Relaxed structures: P63/mmc Hf2S(0001) on R-3m KHoS2(10-14)

11 cells of Hf2S(0001) on 3 of KHoS2(10-14), with [5-4-10] along [20-2-1]; the film is strained by +0.7% and −4.9% in the plane and +1.2% along its normal. The learned potential PET-MAD placed the film on the substrate, for up to three pairs of terminations. DFT then relaxed up to 6 Å on each side of the interface, with the rest of the substrate held and the rest of the film rigid, and the same atoms of each slab alone.

The interface (44 Hf, 21 Ho, 21 K and 64 S atoms), relaxed in r2SCAN+rVV10:
150
Lattice="0 8.6145 0 -11.9987 0 0 0 0 44.8" pbc="T T F"
K -11.993 6.004 7.057
K -7.993 6.004 7.057
K -3.994 6.004 7.057
S -9.996 8.479 7.053
S -5.997 8.479 7.053
S -1.997 8.479 7.053
Ho -7.999 1.606 7.44
Ho -3.999 1.606 7.44
Ho 0 1.606 7.44
S -9.997 3.525 7.407
S -5.998 3.525 7.407
S -1.998 3.525 7.407
S -7.998 1.724 10.088
S -3.999 1.724 10.088
S 0.001 1.724 10.088
Ho -9.999 3.644 10.157
Ho -6 3.644 10.157
Ho -2 3.644 10.157
K -9.997 7.886 10.16
K -5.997 7.886 10.16
K -1.998 7.886 10.16
S -7.999 5.494 10.336
S -4 5.494 10.336
S 0 5.494 10.336
S -9.999 3.63 12.937
S -5.999 3.63 12.937
S -2 3.63 12.937
K -7.999 1.187 13.12
K -4 1.187 13.12
K 0 1.187 13.12
Ho -7.999 5.494 13.12
Ho -4 5.494 13.12
Ho 0 5.494 13.12
S -9.999 7.358 13.304
S -5.999 7.358 13.304
S -2 7.358 13.304
S -7.999 5.487 15.861
S -4 5.487 15.861
S 0 5.487 15.861
K -9.999 3.044 16.044
K -5.999 3.044 16.044
K -2 3.044 16.044
Ho -9.999 7.351 16.044
Ho -5.999 7.351 16.044
Ho -2 7.351 16.044
S -7.999 0.601 16.228
S -4 0.601 16.228
S 0 0.601 16.228
S -9.999 7.344 18.784
S -5.999 7.344 18.784
S -2 7.344 18.784
Ho -7.999 0.593 18.968
Ho -4 0.593 18.968
Ho 0 0.593 18.968
K -7.999 4.901 18.968
K -4 4.901 18.968
K 0 4.901 18.968
S -9.999 2.458 19.152
S -5.999 2.458 19.152
S -2 2.458 19.152
S -8.017 0.571 21.683
S -3.981 0.558 21.687
S -0.012 0.57 21.705
K -9.986 6.719 21.821
K -1.999 6.747 21.842
Ho -10.018 2.442 21.91
Ho -6.012 2.425 21.886
Ho -1.979 2.459 21.916
K -6.04 6.735 21.868
S -8.001 4.268 22.123
S -4.005 4.328 22.109
S -0.011 4.336 22.085
S -5.969 2.234 24.574
K -3.987 8.513 24.639
K -7.981 8.561 24.642
S -1.904 2.435 24.699
K -0.012 8.545 24.701
S -10.095 2.36 24.751
Ho -4.057 4.001 24.786
Ho -11.922 4.315 24.834
S -9.863 6.171 24.815
Ho -8.061 4.049 24.866
S -6.021 5.622 25.947
S -2.387 5.982 25.876
Hf -9.696 6.361 27.386
Hf -1.973 2.511 27.549
Hf -5.176 1.854 27.678
Hf -10.458 3.421 27.756
Hf -4.077 4.936 27.819
Hf -6.239 7.431 27.841
Hf -2.881 8.078 27.842
Hf -11.673 0.113 27.93
Hf -8.354 1.094 27.879
Hf -7.368 4.156 27.94
Hf -0.665 5.67 27.858
Hf -3.279 1.346 30.116
Hf -0.011 2.136 30.078
Hf -2.185 4.432 30.12
Hf -7.656 6.072 30.146
Hf -4.372 6.81 30.138
Hf -6.524 0.605 30.183
Hf -8.767 2.875 30.232
Hf -5.47 3.667 30.169
Hf -10.848 5.268 30.16
Hf -1.123 7.559 30.21
Hf -9.776 8.353 30.155
S -4.696 0.062 31.933
S -1.439 0.857 31.918
S -10.194 1.608 31.941
S -3.615 3.184 31.925
S -0.341 3.963 31.91
S -5.802 5.545 31.936
S -2.544 6.298 31.95
S -11.241 7.105 31.942
S -7.976 7.893 31.947
S -6.889 2.414 31.973
S -9.068 4.773 31.954
Hf -6.547 0.547 33.723
Hf -3.275 1.33 33.723
Hf -0.002 2.113 33.723
Hf -8.729 2.896 33.723
Hf -5.456 3.679 33.723
Hf -2.184 4.463 33.723
Hf -10.91 5.246 33.723
Hf -7.638 6.029 33.723
Hf -4.365 6.812 33.723
Hf -1.093 7.595 33.723
Hf -9.819 8.378 33.723
Hf -11.665 0.234 36.147
Hf -8.392 1.017 36.147
Hf -5.12 1.8 36.147
Hf -1.847 2.583 36.147
Hf -10.574 3.366 36.147
Hf -7.301 4.149 36.147
Hf -4.029 4.932 36.147
Hf -0.757 5.715 36.147
Hf -9.483 6.499 36.147
Hf -6.211 7.282 36.147
Hf -2.938 8.065 36.147
S -1.51 0.715 37.719
S -10.236 1.498 37.719
S -6.964 2.281 37.719
S -3.692 3.064 37.719
S -0.419 3.847 37.719
S -9.146 4.63 37.719
S -5.873 5.413 37.719
S -2.601 6.197 37.719
S -11.327 6.98 37.719
S -8.055 7.763 37.719
S -4.782 8.546 37.719

The strained slab of P63/mmc Hf2S(0001) alone (44 Hf and 22 S atoms), relaxed in r2SCAN+rVV10:
66
Lattice="0 8.6145 0 -11.9987 0 0 0 0 23.04" pbc="T T F"
Hf -11.668 0.237 6.561
Hf -8.396 1.02 6.561
Hf -5.123 1.803 6.561
Hf -1.851 2.586 6.561
Hf -10.578 3.37 6.561
Hf -7.305 4.153 6.561
Hf -4.033 4.936 6.561
Hf -0.76 5.719 6.561
Hf -9.487 6.502 6.561
Hf -6.214 7.285 6.561
Hf -2.942 8.068 6.561
Hf -6.55 0.551 8.899
Hf -3.277 1.335 8.899
Hf -0.005 2.118 8.899
Hf -8.731 2.901 8.899
Hf -5.459 3.684 8.899
Hf -2.187 4.467 8.899
Hf -10.913 5.25 8.899
Hf -7.641 6.033 8.899
Hf -4.368 6.817 8.899
Hf -1.096 7.6 8.899
Hf -9.822 8.383 8.899
S -4.714 0.062 10.692
S -1.441 0.845 10.692
S -10.168 1.628 10.692
S -6.895 2.411 10.692
S -3.623 3.194 10.692
S -0.351 3.977 10.692
S -9.077 4.761 10.692
S -5.805 5.544 10.692
S -2.532 6.327 10.692
S -11.258 7.11 10.692
S -7.986 7.893 10.692
Hf -6.551 0.55 12.479
Hf -3.279 1.334 12.479
Hf -0.006 2.117 12.479
Hf -8.733 2.9 12.479
Hf -5.46 3.683 12.479
Hf -2.188 4.466 12.479
Hf -10.914 5.249 12.479
Hf -7.642 6.032 12.479
Hf -4.369 6.816 12.479
Hf -1.097 7.599 12.479
Hf -9.823 8.382 12.479
Hf -11.668 0.237 14.902
Hf -8.396 1.02 14.902
Hf -5.124 1.804 14.902
Hf -1.851 2.587 14.902
Hf -10.578 3.37 14.902
Hf -7.305 4.153 14.902
Hf -4.033 4.936 14.902
Hf -0.761 5.719 14.902
Hf -9.487 6.502 14.902
Hf -6.215 7.285 14.902
Hf -2.942 8.069 14.902
S -1.514 0.718 16.474
S -10.24 1.502 16.474
S -6.968 2.285 16.474
S -3.696 3.068 16.474
S -0.423 3.851 16.474
S -9.149 4.634 16.474
S -5.877 5.417 16.474
S -2.605 6.2 16.474
S -11.331 6.984 16.474
S -8.059 7.767 16.474
S -4.786 8.55 16.474

The interface (44 Hf, 21 Ho, 21 K and 64 S atoms), relaxed in r2SCAN+rVV10:
150
Lattice="0 8.6145 0 -11.9987 0 0 0 0 44.8" pbc="T T F"
K -11.993 6.004 7.024
K -7.993 6.004 7.024
K -3.994 6.004 7.024
S -9.996 8.479 7.019
S -5.997 8.479 7.019
S -1.997 8.479 7.019
Ho -7.999 1.606 7.407
Ho -3.999 1.606 7.407
Ho 0 1.606 7.407
S -9.997 3.525 7.373
S -5.998 3.525 7.373
S -1.998 3.525 7.373
S -7.998 1.724 10.054
S -3.999 1.724 10.054
S 0.001 1.724 10.054
Ho -9.999 3.644 10.124
Ho -6 3.644 10.124
Ho -2 3.644 10.124
K -9.997 7.886 10.126
K -5.997 7.886 10.126
K -1.998 7.886 10.126
S -7.999 5.494 10.302
S -4 5.494 10.302
S 0 5.494 10.302
S -9.999 3.63 12.903
S -5.999 3.63 12.903
S -2 3.63 12.903
K -7.999 1.187 13.087
K -4 1.187 13.087
K 0 1.187 13.087
Ho -7.999 5.494 13.087
Ho -4 5.494 13.087
Ho 0 5.494 13.087
S -9.999 7.358 13.271
S -5.999 7.358 13.271
S -2 7.358 13.271
S -7.999 5.487 15.827
S -4 5.487 15.827
S 0 5.487 15.827
K -9.999 3.044 16.011
K -5.999 3.044 16.011
K -2 3.044 16.011
Ho -9.999 7.351 16.011
Ho -5.999 7.351 16.011
Ho -2 7.351 16.011
S -7.999 0.601 16.195
S -4 0.601 16.195
S 0 0.601 16.195
S -9.999 7.344 18.751
S -5.999 7.344 18.751
S -2 7.344 18.751
Ho -7.999 0.593 18.935
Ho -4 0.593 18.935
Ho 0 0.593 18.935
K -7.999 4.901 18.935
K -4 4.901 18.935
K 0 4.901 18.935
S -9.999 2.458 19.118
S -5.999 2.458 19.118
S -2 2.458 19.118
S -8 0.582 21.688
S -4 0.579 21.688
S -0.001 0.581 21.69
Ho -10.004 2.418 21.876
Ho -5.998 2.419 21.866
Ho -1.998 2.419 21.874
K -10.004 6.784 21.859
K -5.998 6.779 21.852
K -1.999 6.777 21.864
S -8.002 4.314 22.01
S -3.999 4.309 22.026
S -0.002 4.31 22.032
S -9.993 2.486 24.59
S -6.012 2.476 24.567
S -2 2.461 24.58
Ho -8.003 4.347 24.654
Ho -3.993 4.313 24.689
Ho 0 4.34 24.699
S -9.995 6.145 24.871
S -5.981 6.118 24.871
S -1.996 6.111 24.877
K -3.99 0.024 25.024
K -0.011 0.028 25.045
K -7.957 0.062 25.007
S -4.559 2.985 27.746
S -2.366 0.622 27.8
S -11.1 1.409 27.834
S -7.846 2.191 27.793
S -1.274 3.758 27.773
S -10.014 4.527 27.822
S -6.759 5.334 27.827
S -3.48 6.122 27.809
S -0.207 6.879 27.824
S -8.958 7.648 27.83
S -5.676 8.445 27.795
Hf -4.218 1.089 29.346
Hf -7.502 0.298 29.373
Hf -0.948 1.871 29.39
Hf -9.67 2.645 29.407
Hf -6.396 3.432 29.363
Hf -3.122 4.22 29.357
Hf -11.855 4.992 29.39
Hf -8.592 5.771 29.41
Hf -5.315 6.562 29.401
Hf -2.041 7.344 29.401
Hf -10.776 8.127 29.409
Hf -6.066 1.516 31.846
Hf -2.8 2.3 31.844
Hf -4.977 4.645 31.845
Hf -1.709 5.429 31.85
Hf -3.886 7.792 31.85
Hf -9.336 0.731 31.861
Hf -11.521 3.081 31.86
Hf -8.242 3.862 31.858
Hf -10.434 6.214 31.863
Hf -7.159 7.004 31.856
Hf -0.614 8.569 31.86
S -2.451 0.44 33.642
S -11.177 1.223 33.642
S -7.905 2.006 33.642
S -4.633 2.789 33.642
S -1.36 3.573 33.642
S -10.086 4.356 33.642
S -6.814 5.139 33.642
S -3.542 5.922 33.642
S -0.269 6.705 33.642
S -8.996 7.488 33.642
S -5.723 8.271 33.642
Hf -9.337 0.736 35.422
Hf -6.065 1.519 35.422
Hf -2.793 2.302 35.422
Hf -11.519 3.085 35.422
Hf -8.247 3.868 35.422
Hf -4.974 4.652 35.422
Hf -1.702 5.435 35.422
Hf -10.428 6.218 35.422
Hf -7.156 7.001 35.422
Hf -3.884 7.784 35.422
Hf -0.611 8.567 35.422
Hf -7.497 0.259 37.76
Hf -4.225 1.042 37.76
Hf -0.952 1.826 37.76
Hf -9.679 2.609 37.76
Hf -6.406 3.392 37.76
Hf -3.134 4.175 37.76
Hf -11.86 4.958 37.76
Hf -8.588 5.741 37.76
Hf -5.315 6.524 37.76
Hf -2.043 7.308 37.76
Hf -10.769 8.091 37.76

The strained slab of P63/mmc Hf2S(0001) alone (44 Hf and 22 S atoms), relaxed in r2SCAN+rVV10:
66
Lattice="0 8.6145 0 -11.9987 0 0 0 0 23.04" pbc="T T F"
S -2.389 0.68 6.529
S -11.115 1.463 6.529
S -7.843 2.246 6.529
S -4.57 3.029 6.529
S -1.297 3.813 6.529
S -10.024 4.596 6.529
S -6.752 5.379 6.529
S -3.48 6.162 6.529
S -0.207 6.945 6.529
S -8.933 7.728 6.529
S -5.66 8.511 6.529
Hf -7.497 0.335 8.091
Hf -4.225 1.118 8.091
Hf -0.952 1.901 8.091
Hf -9.679 2.684 8.091
Hf -6.406 3.467 8.091
Hf -3.134 4.25 8.091
Hf -11.86 5.033 8.092
Hf -8.588 5.816 8.091
Hf -5.316 6.599 8.091
Hf -2.043 7.383 8.091
Hf -10.77 8.166 8.091
Hf -9.344 0.759 10.58
Hf -6.071 1.542 10.58
Hf -2.799 2.325 10.58
Hf -11.525 3.108 10.58
Hf -8.253 3.891 10.58
Hf -4.981 4.674 10.58
Hf -1.708 5.458 10.58
Hf -10.434 6.241 10.58
Hf -7.162 7.024 10.58
Hf -3.89 7.807 10.58
Hf -0.618 8.59 10.58
S -2.456 0.465 12.361
S -11.183 1.248 12.361
S -7.91 2.031 12.361
S -4.638 2.814 12.361
S -1.365 3.597 12.361
S -10.092 4.38 12.361
S -6.819 5.164 12.361
S -3.547 5.947 12.361
S -0.275 6.73 12.361
S -9.001 7.513 12.361
S -5.729 8.296 12.361
Hf -9.343 0.761 14.142
Hf -6.07 1.544 14.142
Hf -2.798 2.327 14.142
Hf -11.524 3.11 14.142
Hf -8.252 3.893 14.142
Hf -4.98 4.676 14.142
Hf -1.707 5.459 14.142
Hf -10.434 6.243 14.142
Hf -7.161 7.026 14.142
Hf -3.889 7.809 14.142
Hf -0.617 8.592 14.142
Hf -7.502 0.284 16.479
Hf -4.23 1.067 16.479
Hf -0.958 1.851 16.479
Hf -9.684 2.634 16.479
Hf -6.412 3.417 16.479
Hf -3.139 4.2 16.479
Hf -11.866 4.983 16.479
Hf -8.593 5.766 16.479
Hf -5.321 6.549 16.479
Hf -2.048 7.332 16.479
Hf -10.775 8.116 16.479
